Relaxed structures from a DFT study of an adlayer of CH3 on Si-terminated CoSi2(111)

They can include metastable forms and reference structures, such as a clean host or a free molecule. Learned potentials proposed many of the starting structures, and made any amorphous part.

A slab (CCo36H3Si72), relaxed in rev-vdW-DF2 with the first 54 atoms held:
112
Lattice="11.3475 0 0 -5.6737 9.8272 0 0 0 27.5" pbc="T T F"
Si 0 2.184 6
Si 3.783 2.184 6
Si 7.565 2.184 6
Si -1.891 5.46 6
Si 1.891 5.46 6
Si 5.674 5.46 6
Si -3.782 8.735 6
Si 0 8.735 6
Si 3.783 8.735 6
Co 1.891 1.092 6.772
Co 5.674 1.092 6.772
Co 9.456 1.092 6.772
Co 0 4.368 6.772
Co 3.783 4.368 6.772
Co 7.565 4.368 6.772
Co -1.891 7.643 6.772
Co 1.891 7.643 6.772
Co 5.674 7.643 6.772
Si 0 0 7.544
Si 3.783 0 7.544
Si 7.565 0 7.544
Si -1.891 3.276 7.544
Si 1.891 3.276 7.544
Si 5.674 3.276 7.544
Si -3.783 6.552 7.544
Si 0 6.552 7.544
Si 3.783 6.552 7.544
Si 1.891 1.092 9.088
Si 5.674 1.092 9.088
Si 9.456 1.092 9.088
Si 0 4.368 9.088
Si 3.783 4.368 9.088
Si 7.565 4.368 9.088
Si -1.891 7.643 9.088
Si 1.891 7.643 9.088
Si 5.674 7.643 9.088
Co 0 0 9.861
Co 3.783 0 9.861
Co 7.565 0 9.861
Co -1.891 3.276 9.861
Co 1.891 3.276 9.861
Co 5.674 3.276 9.861
Co -3.783 6.552 9.861
Co 0 6.552 9.861
Co 3.783 6.552 9.861
Si 0 2.184 10.633
Si 3.783 2.184 10.633
Si 7.565 2.184 10.633
Si -1.891 5.46 10.633
Si 1.891 5.46 10.633
Si 5.674 5.46 10.633
Si -3.782 8.735 10.633
Si 0 8.735 10.633
Si 3.783 8.735 10.633
Si -1.858 3.257 12.186
Si 1.926 3.258 12.192
Si 5.706 3.258 12.192
Si -3.751 6.532 12.193
Si 0.033 6.534 12.193
Si 3.814 6.533 12.193
Si -5.641 9.806 12.192
Si -1.861 9.809 12.178
Si 1.923 9.808 12.193
Co 0.025 2.169 12.927
Co 7.6 2.171 12.929
Co -1.862 5.436 12.928
Co 1.922 5.444 12.946
Co 5.701 5.443 12.946
Co 3.811 8.717 12.946
Co 3.813 2.169 12.951
Co -3.755 8.716 12.951
Co 0.03 8.718 12.952
Si 1.913 1.079 13.681
Si 5.701 1.08 13.683
Si 9.481 1.078 13.705
Si 0.024 4.353 13.705
Si 3.806 4.354 13.714
Si 7.589 4.354 13.707
Si -1.867 7.626 13.684
Si 1.915 7.63 13.713
Si 5.697 7.63 13.714
Si 0.01 2.178 15.238
Si 7.603 2.178 15.238
Si -1.867 5.43 15.237
Si 3.806 2.155 15.286
Si 1.913 5.444 15.263
Si 5.7 5.444 15.263
Si -3.748 8.727 15.286
Si 0.013 8.727 15.287
Si 3.806 8.723 15.263
Co 1.894 1.089 15.955
Co 5.716 1.091 15.959
Co 9.479 1.085 16.01
Co 0.017 4.352 16.01
Co 3.804 4.354 16.019
Co 7.592 4.353 16.013
Co -1.87 7.608 15.96
Co 1.913 7.63 16.018
Co 5.695 7.63 16.02
Si 0.015 -0.001 16.666
Si 7.584 0 16.665
Si -1.874 3.265 16.698
Si 1.899 3.262 16.666
Si 5.7 3.263 16.666
Si -3.758 6.535 16.667
Si 0.008 6.534 16.667
Si 3.798 6.541 16.685
Si -1.875 9.817 16.754
C -1.868 9.817 18.656
H 3.808 1.028 19.021
H -2.765 9.3 19.029
H -0.969 9.299 19.023

A slab (CCo36H3Si72), relaxed in rev-vdW-DF2 with the first 54 atoms held:
112
Lattice="11.3475 0 0 -5.6737 9.8272 0 0 0 27.5" pbc="T T F"
Si 0 2.184 6
Si 3.783 2.184 6
Si 7.565 2.184 6
Si -1.891 5.46 6
Si 1.891 5.46 6
Si 5.674 5.46 6
Si -3.782 8.735 6
Si 0 8.735 6
Si 3.783 8.735 6
Co 1.891 1.092 6.772
Co 5.674 1.092 6.772
Co 9.456 1.092 6.772
Co 0 4.368 6.772
Co 3.783 4.368 6.772
Co 7.565 4.368 6.772
Co -1.891 7.643 6.772
Co 1.891 7.643 6.772
Co 5.674 7.643 6.772
Si 0 0 7.544
Si 3.783 0 7.544
Si 7.565 0 7.544
Si -1.891 3.276 7.544
Si 1.891 3.276 7.544
Si 5.674 3.276 7.544
Si -3.783 6.552 7.544
Si 0 6.552 7.544
Si 3.783 6.552 7.544
Si 1.891 1.092 9.088
Si 5.674 1.092 9.088
Si 9.456 1.092 9.088
Si 0 4.368 9.088
Si 3.783 4.368 9.088
Si 7.565 4.368 9.088
Si -1.891 7.643 9.088
Si 1.891 7.643 9.088
Si 5.674 7.643 9.088
Co 0 0 9.861
Co 3.783 0 9.861
Co 7.565 0 9.861
Co -1.891 3.276 9.861
Co 1.891 3.276 9.861
Co 5.674 3.276 9.861
Co -3.783 6.552 9.861
Co 0 6.552 9.861
Co 3.783 6.552 9.861
Si 0 2.184 10.633
Si 3.783 2.184 10.633
Si 7.565 2.184 10.633
Si -1.891 5.46 10.633
Si 1.891 5.46 10.633
Si 5.674 5.46 10.633
Si -3.782 8.735 10.633
Si 0 8.735 10.633
Si 3.783 8.735 10.633
Si -1.859 3.257 12.193
Si 1.923 3.257 12.192
Si 5.706 3.258 12.193
Si -3.751 6.532 12.193
Si 0.033 6.53 12.192
Si 3.813 6.534 12.177
Si -5.642 9.81 12.192
Si -1.858 9.808 12.186
Si 1.926 9.81 12.192
Co 0.027 2.168 12.946
Co 3.811 2.16 12.928
Co 7.595 2.168 12.946
Co -1.863 5.441 12.946
Co -3.747 8.722 12.928
Co 0.025 8.721 12.926
Co 1.919 5.44 12.951
Co 5.703 5.443 12.951
Co 3.813 8.721 12.951
Si 1.915 1.078 13.707
Si 5.698 1.077 13.705
Si 9.479 1.079 13.714
Si 0.023 4.354 13.714
Si 3.806 4.35 13.683
Si 7.588 4.354 13.713
Si -1.866 7.63 13.705
Si 1.913 7.631 13.681
Si 5.701 7.632 13.683
Si 3.807 2.154 15.237
Si -3.744 8.73 15.237
Si 0.011 8.729 15.238
Si 0.026 2.169 15.263
Si 7.587 2.169 15.263
Si -1.867 5.448 15.263
Si 1.927 5.452 15.286
Si 5.686 5.452 15.287
Si 3.807 8.709 15.286
Co 1.918 1.077 16.013
Co 5.691 1.076 16.01
Co 9.478 1.08 16.02
Co 3.804 4.332 15.959
Co 0.022 4.355 16.02
Co 7.587 4.355 16.018
Co -1.869 7.637 16.01
Co 1.895 7.641 15.955
Co 5.715 7.643 15.958
Si -1.876 3.267 16.686
Si 1.916 3.259 16.666
Si 5.682 3.259 16.666
Si -3.763 6.553 16.666
Si 0.016 6.552 16.666
Si -5.647 9.814 16.666
Si -1.874 9.817 16.698
Si 1.899 9.814 16.666
Si 3.799 6.542 16.753
C 3.808 6.54 18.655
H 2.912 6.022 19.027
H 4.707 6.02 19.019
H 3.811 7.576 19.024

A slab (CCo36H3Si72), relaxed in rev-vdW-DF2 with the first 54 atoms held:
112
Lattice="11.3475 0 0 -5.6737 9.8272 0 0 0 27.5" pbc="T T F"
Si 0 2.184 6
Si 3.783 2.184 6
Si 7.565 2.184 6
Si -1.891 5.46 6
Si 1.891 5.46 6
Si 5.674 5.46 6
Si -3.782 8.735 6
Si 0 8.735 6
Si 3.783 8.735 6
Co 1.891 1.092 6.772
Co 5.674 1.092 6.772
Co 9.456 1.092 6.772
Co 0 4.368 6.772
Co 3.783 4.368 6.772
Co 7.565 4.368 6.772
Co -1.891 7.643 6.772
Co 1.891 7.643 6.772
Co 5.674 7.643 6.772
Si 0 0 7.544
Si 3.783 0 7.544
Si 7.565 0 7.544
Si -1.891 3.276 7.544
Si 1.891 3.276 7.544
Si 5.674 3.276 7.544
Si -3.783 6.552 7.544
Si 0 6.552 7.544
Si 3.783 6.552 7.544
Si 1.891 1.092 9.088
Si 5.674 1.092 9.088
Si 9.456 1.092 9.088
Si 0 4.368 9.088
Si 3.783 4.368 9.088
Si 7.565 4.368 9.088
Si -1.891 7.643 9.088
Si 1.891 7.643 9.088
Si 5.674 7.643 9.088
Co 0 0 9.861
Co 3.783 0 9.861
Co 7.565 0 9.861
Co -1.891 3.276 9.861
Co 1.891 3.276 9.861
Co 5.674 3.276 9.861
Co -3.783 6.552 9.861
Co 0 6.552 9.861
Co 3.783 6.552 9.861
Si 0 2.184 10.633
Si 3.783 2.184 10.633
Si 7.565 2.184 10.633
Si -1.891 5.46 10.633
Si 1.891 5.46 10.633
Si 5.674 5.46 10.633
Si -3.782 8.735 10.633
Si 0 8.735 10.633
Si 3.783 8.735 10.633
Si 0.03 0.007 12.192
Si -1.86 3.264 12.193
Si 1.919 3.261 12.192
Si 5.703 3.259 12.188
Si -3.744 6.524 12.195
Si 0.027 6.527 12.185
Si 3.8 6.523 12.194
Si -1.863 9.809 12.187
Si 1.924 9.81 12.186
Co 3.809 2.168 12.929
Co 7.592 2.169 12.931
Co 5.7 5.44 12.94
Co -3.763 8.722 12.922
Co 0.029 8.717 12.93
Co 3.819 8.721 12.921
Co 0.026 2.197 12.964
Co -1.85 5.433 12.968
Co 1.899 5.43 12.967
Si 1.913 1.082 13.704
Si 5.695 1.084 13.695
Si 9.478 1.081 13.704
Si 3.802 4.354 13.712
Si 7.589 4.353 13.716
Si -1.87 7.634 13.683
Si 1.917 7.631 13.683
Si 5.696 7.629 13.702
Si 0.02 4.356 13.801
Si 3.81 2.167 15.235
Si 7.578 2.167 15.237
Si -3.764 8.72 15.231
Si 3.805 8.717 15.229
Si 0.019 8.771 15.235
Si 0.019 2.184 15.281
Si 5.695 5.444 15.256
Si -1.849 5.457 15.284
Si 1.888 5.456 15.284
Co 1.906 1.064 16.004
Co 5.692 1.105 16.006
Co 9.478 1.061 16.005
Co 3.793 4.366 16.016
Co 7.592 4.366 16.021
Co 5.693 7.632 16.008
Co -1.864 7.653 15.967
Co 1.901 7.651 15.966
Co 0.016 4.333 16.2
Si 1.981 3.2 16.665
Si 9.394 3.196 16.667
Si 5.687 3.28 16.699
Si -3.762 6.564 16.669
Si 0.016 6.625 16.707
Si 3.789 6.564 16.663
Si -5.66 9.802 16.685
Si -1.873 9.823 16.679
Si 1.901 9.821 16.678
H 0.01 4.375 18.111
C 0.01 5.505 18.256
H -0.905 5.7 18.834
H 0.921 5.698 18.841

A slab (C4Co36H12Si72), relaxed in rev-vdW-DF2 with the first 54 atoms held:
124
Lattice="11.3475 0 0 -5.6737 9.8272 0 0 0 27.5" pbc="T T F"
Si 0 2.184 6
Si 3.783 2.184 6
Si 7.565 2.184 6
Si -1.891 5.46 6
Si 1.891 5.46 6
Si 5.674 5.46 6
Si -3.782 8.735 6
Si 0 8.735 6
Si 3.783 8.735 6
Co 1.891 1.092 6.772
Co 5.674 1.092 6.772
Co 9.456 1.092 6.772
Co 0 4.368 6.772
Co 3.783 4.368 6.772
Co 7.565 4.368 6.772
Co -1.891 7.643 6.772
Co 1.891 7.643 6.772
Co 5.674 7.643 6.772
Si 0 0 7.544
Si 3.783 0 7.544
Si 7.565 0 7.544
Si -1.891 3.276 7.544
Si 1.891 3.276 7.544
Si 5.674 3.276 7.544
Si -3.783 6.552 7.544
Si 0 6.552 7.544
Si 3.783 6.552 7.544
Si 1.891 1.092 9.088
Si 5.674 1.092 9.088
Si 9.456 1.092 9.088
Si 0 4.368 9.088
Si 3.783 4.368 9.088
Si 7.565 4.368 9.088
Si -1.891 7.643 9.088
Si 1.891 7.643 9.088
Si 5.674 7.643 9.088
Co 0 0 9.861
Co 3.783 0 9.861
Co 7.565 0 9.861
Co -1.891 3.276 9.861
Co 1.891 3.276 9.861
Co 5.674 3.276 9.861
Co -3.783 6.552 9.861
Co 0 6.552 9.861
Co 3.783 6.552 9.861
Si 0 2.184 10.633
Si 3.783 2.184 10.633
Si 7.565 2.184 10.633
Si -1.891 5.46 10.633
Si 1.891 5.46 10.633
Si 5.674 5.46 10.633
Si -3.782 8.735 10.633
Si 0 8.735 10.633
Si 3.783 8.735 10.633
Si -1.869 3.261 12.172
Si 1.908 3.261 12.172
Si 5.695 3.261 12.19
Si -3.758 6.536 12.169
Si 0.023 6.535 12.19
Si 3.802 6.534 12.168
Si -5.651 9.82 12.19
Si -1.869 9.816 12.183
Si 1.914 9.816 12.184
Co -3.757 8.722 12.938
Co 0.02 8.732 12.932
Co 3.797 8.722 12.936
Co 0.017 2.172 12.989
Co 3.801 2.166 12.956
Co 7.581 2.165 12.958
Co -1.874 5.447 12.969
Co 1.914 5.447 12.971
Co 5.694 5.451 12.952
Si 3.798 4.357 13.644
Si 7.578 4.357 13.644
Si 5.688 7.637 13.634
Si 1.907 1.08 13.672
Si 5.686 1.085 13.702
Si 9.467 1.079 13.673
Si 0.014 4.361 13.657
Si -1.874 7.637 13.667
Si 1.902 7.638 13.669
Si 0.009 8.75 15.233
Si 0.007 2.193 15.341
Si 3.78 2.174 15.279
Si 7.583 2.174 15.281
Si -1.905 5.463 15.317
Si 1.919 5.464 15.318
Si 5.682 5.483 15.294
Si -3.762 8.711 15.253
Si 3.779 8.71 15.254
Co 0.004 4.387 15.916
Co 3.8 4.363 15.901
Co 7.556 4.362 15.899
Co -1.87 7.662 15.949
Co 5.679 7.654 15.89
Co 1.901 1.066 15.954
Co 5.678 1.09 16.021
Co 9.454 1.064 15.954
Co 1.883 7.662 15.952
Si 5.673 3.289 16.582
Si 0.002 6.569 16.591
Si -1.89 9.821 16.632
Si 1.891 9.821 16.634
Si 5.675 9.807 16.58
Si 1.899 3.276 16.704
Si 9.448 3.273 16.703
Si -3.782 6.564 16.708
Si 3.785 6.561 16.71
C 1.938 3.225 18.607
C 9.404 3.221 18.606
C -3.762 6.61 18.611
C 3.771 6.609 18.613
H 2.915 2.84 18.939
H 8.429 2.827 18.933
H -3.944 7.643 18.947
H 3.943 7.644 18.948
H -1.151 2.56 18.984
H 1.15 2.556 18.981
H -1.801 4.228 19.026
H 1.784 4.23 19.026
H 6.81 5.95 19.025
H 4.554 5.957 19.026
H -2.778 6.288 18.982
H 2.791 6.276 18.986

A slab (C4Co36H12Si72), relaxed in rev-vdW-DF2 with the first 54 atoms held:
124
Lattice="11.3475 0 0 -5.6737 9.8272 0 0 0 27.5" pbc="T T F"
Si 0 2.184 6
Si 3.783 2.184 6
Si 7.565 2.184 6
Si -1.891 5.46 6
Si 1.891 5.46 6
Si 5.674 5.46 6
Si -3.782 8.735 6
Si 0 8.735 6
Si 3.783 8.735 6
Co 1.891 1.092 6.772
Co 5.674 1.092 6.772
Co 9.456 1.092 6.772
Co 0 4.368 6.772
Co 3.783 4.368 6.772
Co 7.565 4.368 6.772
Co -1.891 7.643 6.772
Co 1.891 7.643 6.772
Co 5.674 7.643 6.772
Si 0 0 7.544
Si 3.783 0 7.544
Si 7.565 0 7.544
Si -1.891 3.276 7.544
Si 1.891 3.276 7.544
Si 5.674 3.276 7.544
Si -3.783 6.552 7.544
Si 0 6.552 7.544
Si 3.783 6.552 7.544
Si 1.891 1.092 9.088
Si 5.674 1.092 9.088
Si 9.456 1.092 9.088
Si 0 4.368 9.088
Si 3.783 4.368 9.088
Si 7.565 4.368 9.088
Si -1.891 7.643 9.088
Si 1.891 7.643 9.088
Si 5.674 7.643 9.088
Co 0 0 9.861
Co 3.783 0 9.861
Co 7.565 0 9.861
Co -1.891 3.276 9.861
Co 1.891 3.276 9.861
Co 5.674 3.276 9.861
Co -3.783 6.552 9.861
Co 0 6.552 9.861
Co 3.783 6.552 9.861
Si 0 2.184 10.633
Si 3.783 2.184 10.633
Si 7.565 2.184 10.633
Si -1.891 5.46 10.633
Si 1.891 5.46 10.633
Si 5.674 5.46 10.633
Si -3.782 8.735 10.633
Si 0 8.735 10.633
Si 3.783 8.735 10.633
Si -1.867 3.265 12.191
Si 1.913 3.262 12.183
Si 5.698 3.275 12.173
Si -3.766 6.539 12.172
Si 0.023 6.535 12.183
Si 3.814 6.539 12.174
Si -5.65 9.819 12.191
Si -1.869 9.815 12.182
Si 1.921 9.821 12.169
Co 3.796 2.17 12.938
Co 1.908 5.442 12.939
Co 0.024 8.724 12.918
Co 0.025 2.18 12.952
Co 7.588 2.174 12.968
Co -1.866 5.453 12.954
Co 5.696 5.452 13.018
Co -3.758 8.733 12.955
Co 3.805 8.731 12.967
Si 5.686 1.083 13.627
Si 3.791 4.356 13.649
Si 1.906 7.634 13.626
Si 1.906 1.087 13.704
Si 9.475 1.088 13.681
Si 0.014 4.362 13.702
Si 7.588 4.36 13.658
Si -1.874 7.638 13.658
Si 5.691 7.645 13.657
Si 0.02 8.737 15.225
Si 0.023 2.186 15.26
Si 3.789 2.175 15.255
Si 7.566 2.162 15.315
Si -1.879 5.469 15.278
Si 1.897 5.451 15.255
Si -3.76 8.727 15.279
Si 3.77 8.735 15.314
Si 5.679 5.455 15.395
Co 5.666 1.075 15.88
Co 3.761 4.345 15.906
Co 7.591 4.359 15.918
Co 1.879 7.632 15.878
Co -1.862 7.654 15.937
Co 5.681 7.666 15.915
Co 1.903 1.09 16.023
Co 9.477 1.1 15.967
Co 0.009 4.368 16.021
Si 0.003 0.005 16.613
Si -1.889 3.277 16.613
Si 1.897 3.277 16.637
Si 0.009 6.568 16.6
Si -1.868 9.825 16.604
Si 5.668 3.259 16.688
Si 3.766 6.548 16.685
Si -3.767 6.563 16.709
Si 1.88 9.817 16.701
C 5.635 3.19 18.589
C 3.699 6.535 18.589
C -3.709 6.627 18.61
C 1.822 9.75 18.602
H 4.733 2.654 18.923
H 2.675 6.302 18.919
H -3.641 7.678 18.933
H 0.864 9.319 18.93
H 7.605 0.933 19.02
H 6.525 2.667 18.962
H 5.63 4.201 19.017
H 4.38 5.777 18.997
H -2.82 6.085 18.968
H 3.996 7.518 18.985
H 2.646 9.131 18.982
H 6.739 6.176 19.052

A slab (C4Co36H12Si72), relaxed in rev-vdW-DF2 with the first 54 atoms held:
124
Lattice="11.3475 0 0 -5.6737 9.8272 0 0 0 27.5" pbc="T T F"
Si 0 2.184 6
Si 3.783 2.184 6
Si 7.565 2.184 6
Si -1.891 5.46 6
Si 1.891 5.46 6
Si 5.674 5.46 6
Si -3.782 8.735 6
Si 0 8.735 6
Si 3.783 8.735 6
Co 1.891 1.092 6.772
Co 5.674 1.092 6.772
Co 9.456 1.092 6.772
Co 0 4.368 6.772
Co 3.783 4.368 6.772
Co 7.565 4.368 6.772
Co -1.891 7.643 6.772
Co 1.891 7.643 6.772
Co 5.674 7.643 6.772
Si 0 0 7.544
Si 3.783 0 7.544
Si 7.565 0 7.544
Si -1.891 3.276 7.544
Si 1.891 3.276 7.544
Si 5.674 3.276 7.544
Si -3.783 6.552 7.544
Si 0 6.552 7.544
Si 3.783 6.552 7.544
Si 1.891 1.092 9.088
Si 5.674 1.092 9.088
Si 9.456 1.092 9.088
Si 0 4.368 9.088
Si 3.783 4.368 9.088
Si 7.565 4.368 9.088
Si -1.891 7.643 9.088
Si 1.891 7.643 9.088
Si 5.674 7.643 9.088
Co 0 0 9.861
Co 3.783 0 9.861
Co 7.565 0 9.861
Co -1.891 3.276 9.861
Co 1.891 3.276 9.861
Co 5.674 3.276 9.861
Co -3.783 6.552 9.861
Co 0 6.552 9.861
Co 3.783 6.552 9.861
Si 0 2.184 10.633
Si 3.783 2.184 10.633
Si 7.565 2.184 10.633
Si -1.891 5.46 10.633
Si 1.891 5.46 10.633
Si 5.674 5.46 10.633
Si -3.782 8.735 10.633
Si 0 8.735 10.633
Si 3.783 8.735 10.633
Si -1.864 3.264 12.191
Si 1.91 3.262 12.191
Si 5.695 3.275 12.17
Si -3.765 6.538 12.173
Si 0.022 6.533 12.184
Si 3.807 6.536 12.172
Si -5.652 9.822 12.172
Si -1.872 9.814 12.184
Si 1.921 9.814 12.184
Co 3.804 2.172 12.935
Co 7.583 2.173 12.934
Co 0.022 8.722 12.912
Co 0.019 2.178 12.976
Co -1.866 5.45 12.956
Co 1.904 5.447 12.956
Co 5.692 5.447 13.004
Co -3.76 8.732 12.966
Co 3.802 8.728 12.966
Si 5.69 7.643 13.616
Si 1.909 1.088 13.675
Si 5.689 1.082 13.651
Si 9.466 1.086 13.674
Si 0.013 4.361 13.712
Si 3.79 4.355 13.655
Si 7.585 4.355 13.653
Si -1.873 7.636 13.662
Si 1.904 7.635 13.663
Si 0.012 8.726 15.203
Si 0.011 2.158 15.306
Si 3.818 2.172 15.251
Si 7.553 2.172 15.252
Si -1.882 5.463 15.28
Si 1.903 5.463 15.281
Si -3.767 8.726 15.316
Si 3.787 8.725 15.318
Si 5.682 5.433 15.386
Co 5.682 7.639 15.848
Co 5.682 1.064 15.931
Co 3.773 4.342 15.915
Co 7.587 4.343 15.911
Co -1.86 7.648 15.941
Co 1.875 7.645 15.943
Co 1.923 1.091 15.957
Co 9.441 1.089 15.955
Co 0.007 4.364 16.029
Si 1.908 3.266 16.606
Si 9.444 3.267 16.603
Si 0.003 6.566 16.628
Si -1.864 9.821 16.608
Si 1.873 9.819 16.61
Si 5.676 3.249 16.718
Si -3.77 6.548 16.7
Si 3.776 6.549 16.702
Si -5.67 9.819 16.71
C 0.015 0.083 18.611
C 5.674 3.16 18.619
C -3.646 6.537 18.6
C 3.667 6.544 18.603
H -0.005 1.142 18.912
H -2.767 5.941 18.892
H 2.824 5.905 18.906
H 4.788 2.599 18.952
H 6.581 2.635 18.958
H -3.516 7.561 18.977
H 3.484 7.564 18.971
H -4.747 9.445 19.017
H 4.806 9.405 19.03
H 5.652 4.163 19.067
H 6.805 6.096 19.059
H 4.589 6.158 19.059

A slab (C4Co36H12Si72), relaxed in rev-vdW-DF2 with the first 54 atoms held:
124
Lattice="11.3475 0 0 -5.6737 9.8272 0 0 0 27.5" pbc="T T F"
Si 0 2.184 6
Si 3.783 2.184 6
Si 7.565 2.184 6
Si -1.891 5.46 6
Si 1.891 5.46 6
Si 5.674 5.46 6
Si -3.782 8.735 6
Si 0 8.735 6
Si 3.783 8.735 6
Co 1.891 1.092 6.772
Co 5.674 1.092 6.772
Co 9.456 1.092 6.772
Co 0 4.368 6.772
Co 3.783 4.368 6.772
Co 7.565 4.368 6.772
Co -1.891 7.643 6.772
Co 1.891 7.643 6.772
Co 5.674 7.643 6.772
Si 0 0 7.544
Si 3.783 0 7.544
Si 7.565 0 7.544
Si -1.891 3.276 7.544
Si 1.891 3.276 7.544
Si 5.674 3.276 7.544
Si -3.783 6.552 7.544
Si 0 6.552 7.544
Si 3.783 6.552 7.544
Si 1.891 1.092 9.088
Si 5.674 1.092 9.088
Si 9.456 1.092 9.088
Si 0 4.368 9.088
Si 3.783 4.368 9.088
Si 7.565 4.368 9.088
Si -1.891 7.643 9.088
Si 1.891 7.643 9.088
Si 5.674 7.643 9.088
Co 0 0 9.861
Co 3.783 0 9.861
Co 7.565 0 9.861
Co -1.891 3.276 9.861
Co 1.891 3.276 9.861
Co 5.674 3.276 9.861
Co -3.783 6.552 9.861
Co 0 6.552 9.861
Co 3.783 6.552 9.861
Si 0 2.184 10.633
Si 3.783 2.184 10.633
Si 7.565 2.184 10.633
Si -1.891 5.46 10.633
Si 1.891 5.46 10.633
Si 5.674 5.46 10.633
Si -3.782 8.735 10.633
Si 0 8.735 10.633
Si 3.783 8.735 10.633
Si -1.864 3.264 12.19
Si 1.908 3.265 12.167
Si 5.697 3.263 12.184
Si -3.76 6.543 12.168
Si 0.021 6.54 12.19
Si 3.802 6.541 12.19
Si -5.654 9.816 12.173
Si -1.872 9.811 12.19
Si 1.912 9.811 12.168
Co 3.801 2.179 12.936
Co 7.582 2.169 12.938
Co 5.698 5.446 12.938
Co 0.025 2.177 12.973
Co 1.908 5.446 12.956
Co -1.876 5.452 12.955
Co -3.764 8.719 12.973
Co 0.022 8.726 12.958
Co 3.795 8.726 12.971
Si 1.909 1.085 13.645
Si 9.468 1.086 13.646
Si 5.686 7.632 13.644
Si 5.686 1.086 13.663
Si 0.011 4.363 13.68
Si 3.798 4.361 13.664
Si 7.579 4.357 13.664
Si -1.876 7.636 13.678
Si 1.903 7.633 13.679
Si 0.026 2.182 15.318
Si 3.782 2.201 15.253
Si 7.559 2.161 15.254
Si 1.899 5.429 15.28
Si -1.906 5.468 15.28
Si 5.704 5.452 15.254
Si -3.784 8.714 15.318
Si 0.031 8.745 15.281
Si 3.779 8.747 15.318
Co 1.913 1.091 15.902
Co 5.665 1.103 15.946
Co 9.452 1.104 15.903
Co 7.565 4.347 15.945
Co 3.805 4.37 15.946
Co 5.669 7.626 15.902
Co -0.01 4.375 15.965
Co -1.872 7.65 15.963
Co 1.895 7.623 15.964
Si 3.784 0.012 16.584
Si 5.675 3.277 16.607
Si 9.446 3.271 16.585
Si 3.792 6.543 16.585
Si 0 6.553 16.608
Si 0.001 0.001 16.688
Si 7.559 0.005 16.722
Si 1.9 3.278 16.723
Si 7.563 6.542 16.72
C 7.521 0.032 18.625
C 1.946 3.301 18.625
C 7.564 6.492 18.623
C -5.67 9.825 18.594
H -0.362 0.964 18.972
H 7.547 1.074 18.98
H 1.041 2.834 19.04
H 2.834 2.757 18.98
H 2.001 4.345 18.97
H -2.907 5.922 18.967
H 6.649 5.995 18.98
H -3.734 7.509 19.037
H 5.024 9.024 18.969
H 2.706 9.311 19.038
H 0.918 9.382 18.971
H -4.649 9.657 18.969

A slab (C6Co36H18Si72), relaxed in rev-vdW-DF2 with the first 54 atoms held:
132
Lattice="11.3475 0 0 -5.6737 9.8272 0 0 0 27.5" pbc="T T F"
Si 0 2.184 6
Si 3.783 2.184 6
Si 7.565 2.184 6
Si -1.891 5.46 6
Si 1.891 5.46 6
Si 5.674 5.46 6
Si -3.782 8.735 6
Si 0 8.735 6
Si 3.783 8.735 6
Co 1.891 1.092 6.772
Co 5.674 1.092 6.772
Co 9.456 1.092 6.772
Co 0 4.368 6.772
Co 3.783 4.368 6.772
Co 7.565 4.368 6.772
Co -1.891 7.643 6.772
Co 1.891 7.643 6.772
Co 5.674 7.643 6.772
Si 0 0 7.544
Si 3.783 0 7.544
Si 7.565 0 7.544
Si -1.891 3.276 7.544
Si 1.891 3.276 7.544
Si 5.674 3.276 7.544
Si -3.783 6.552 7.544
Si 0 6.552 7.544
Si 3.783 6.552 7.544
Si 1.891 1.092 9.088
Si 5.674 1.092 9.088
Si 9.456 1.092 9.088
Si 0 4.368 9.088
Si 3.783 4.368 9.088
Si 7.565 4.368 9.088
Si -1.891 7.643 9.088
Si 1.891 7.643 9.088
Si 5.674 7.643 9.088
Co 0 0 9.861
Co 3.783 0 9.861
Co 7.565 0 9.861
Co -1.891 3.276 9.861
Co 1.891 3.276 9.861
Co 5.674 3.276 9.861
Co -3.783 6.552 9.861
Co 0 6.552 9.861
Co 3.783 6.552 9.861
Si 0 2.184 10.633
Si 3.783 2.184 10.633
Si 7.565 2.184 10.633
Si -1.891 5.46 10.633
Si 1.891 5.46 10.633
Si 5.674 5.46 10.633
Si -3.782 8.735 10.633
Si 0 8.735 10.633
Si 3.783 8.735 10.633
Si 1.896 3.264 12.13
Si 5.673 3.261 12.146
Si 0.005 6.54 12.13
Si 3.782 6.536 12.146
Si -1.886 9.816 12.13
Si 1.891 9.812 12.146
Si 9.425 3.239 12.154
Si 7.534 6.515 12.154
Si 5.642 9.79 12.154
Co -0.028 2.151 12.959
Co 3.759 2.157 13.009
Co -1.919 5.426 12.959
Co 1.868 5.433 13.009
Co -3.81 8.702 12.959
Co -0.024 8.709 13.009
Co 7.543 2.159 13.061
Co 5.652 5.434 13.061
Co 3.761 8.71 13.061
Si 1.879 1.071 13.496
Si 5.657 1.071 13.543
Si -0.012 4.347 13.496
Si 3.765 4.346 13.543
Si -1.903 7.623 13.496
Si 1.874 7.622 13.543
Si 9.454 1.08 13.608
Si 7.563 4.356 13.608
Si 5.671 7.632 13.607
Si 0.67 2.554 15.19
Si -1.221 5.83 15.19
Si -3.112 9.106 15.19
Si 4.445 2.548 15.318
Si 8.212 2.545 15.332
Si 2.554 5.824 15.318
Si 6.32 5.821 15.332
Si 0.662 9.099 15.318
Si 4.429 9.097 15.332
Co 2.556 1.458 15.607
Co 6.343 1.459 15.632
Co 0.665 4.734 15.607
Co 4.451 4.735 15.632
Co -1.227 8.01 15.607
Co 2.56 8.011 15.632
Co 10.15 1.481 15.767
Co 8.259 4.757 15.767
Co 6.368 8.033 15.766
Si 0.692 0.384 16.474
Si -1.199 3.66 16.474
Si -3.09 6.936 16.474
Si 4.447 0.369 16.613
Si 2.556 3.644 16.613
Si 0.665 6.92 16.613
Si 8.219 0.362 16.665
Si 6.328 3.637 16.665
Si 4.437 6.913 16.665
C 4.306 0.302 18.504
C 2.413 3.579 18.504
C 0.523 6.854 18.504
C 8.245 0.344 18.563
C 6.354 3.619 18.563
C 4.463 6.895 18.563
H 1.663 2.822 18.785
H -0.224 6.095 18.786
H -2.115 9.37 18.786
H 9.271 0.144 18.908
H 3.976 1.271 18.902
H 7.38 3.421 18.908
H 2.088 4.549 18.902
H 5.489 6.696 18.907
H 0.194 7.823 18.901
H 5.268 0.045 18.969
H 7.936 1.32 18.96
H 5.689 2.842 18.967
H 3.374 3.317 18.969
H 6.043 4.595 18.96
H 3.798 6.119 18.968
H 1.485 6.596 18.969
H 4.154 7.872 18.96
H 1.906 9.394 18.967
